Relaxed structures: In0.125Ga0.875P/Al0.125Ga0.875P on GaP(001)

Each layer is strained to the substrate's lattice, and an alloy is one quasirandom cell.

A superlattice of the two layers (Al4Ga40In4P48), relaxed in r2SCAN:
96
Lattice="7.6863 0 0 0 7.6863 0 0 0 32.967" pbc="T T T"
Ga 0.027 3.871 0.688
Ga 3.82 3.864 0.702
In 0.026 7.674 0.691
Ga 3.813 7.665 0.702
P 5.77 3.94 2.008
P 1.921 3.848 2.112
P 5.67 7.588 2.094
P 2.01 0.003 2.198
Ga 1.941 1.942 3.521
In 5.756 1.943 3.499
Ga 5.748 5.745 3.503
Ga 1.936 5.75 3.517
P 3.845 5.75 4.892
P 7.683 5.764 4.869
P 0.091 1.923 4.954
P 3.759 1.932 4.975
Ga 0.016 3.861 6.273
Ga 3.83 3.86 6.274
Ga 0.015 7.669 6.274
Ga 3.83 7.668 6.276
P 5.765 -0.001 7.631
P 5.753 3.845 7.609
P 1.935 3.857 7.63
P 1.923 7.673 7.652
Ga 1.939 1.937 8.987
Ga 5.748 1.937 8.986
Ga 1.938 5.751 8.987
Ga 5.747 5.751 8.986
P 0.001 2.012 10.306
P 0.011 5.681 10.287
P 3.842 1.918 10.389
P 3.829 5.766 10.368
Ga 0.021 3.861 11.739
Ga 3.828 3.857 11.742
In 0.021 7.678 11.762
Ga 3.823 7.671 11.754
P 1.927 3.842 13.149
P 5.768 3.93 13.062
P 5.665 7.592 13.165
P 2.02 0.006 13.251
Ga 1.949 1.948 14.572
In 5.752 1.947 14.571
Ga 1.943 5.742 14.557
Ga 5.743 5.734 14.556
P 3.841 5.737 15.949
P 0.002 5.76 15.905
P 0.102 1.926 16.008
P 3.753 1.942 16.048
Ga 0.021 3.868 17.321
Al 0.017 7.662 17.309
Ga 3.821 7.66 17.325
Ga 3.823 3.865 17.365
P 5.775 3.846 18.676
P 1.912 3.867 18.719
P 1.915 7.659 18.701
P 5.767 7.68 18.658
Ga 1.918 1.917 20.039
Al 5.766 1.916 20.027
Ga 5.767 5.766 20.037
Ga 1.919 5.767 20.084
P 3.845 1.921 21.393
P 7.682 1.918 21.396
P 3.854 5.764 21.411
P 7.676 5.766 21.415
Ga 3.845 0.003 22.76
Ga 7.684 0.002 22.761
Ga 3.844 3.839 22.76
Ga 7.683 3.838 22.761
P 5.766 0.002 24.115
P 1.921 3.842 24.116
P 5.764 3.84 24.119
P 1.919 7.685 24.112
Ga 1.918 1.918 25.47
Ga 5.767 1.919 25.47
Ga 1.918 5.766 25.471
Ga 5.767 5.766 25.471
P 3.845 1.911 26.816
P 7.683 1.917 26.833
P -0.001 5.767 26.837
P 3.843 5.774 26.82
Ga 3.846 3.841 28.148
Ga 3.845 0.002 28.193
Al 7.681 0.001 28.202
Ga 7.681 3.84 28.188
P 1.944 3.833 29.509
P 5.739 3.837 29.529
P 1.925 0.012 29.552
P 5.759 0.001 29.571
Ga 1.946 1.944 30.908
Al 5.741 1.939 30.919
Ga 1.943 5.746 30.861
Ga 5.74 5.742 30.906
P 0.004 2.023 32.221
P 0.022 5.676 32.18
P 3.838 1.923 32.322
P 3.815 5.762 32.277
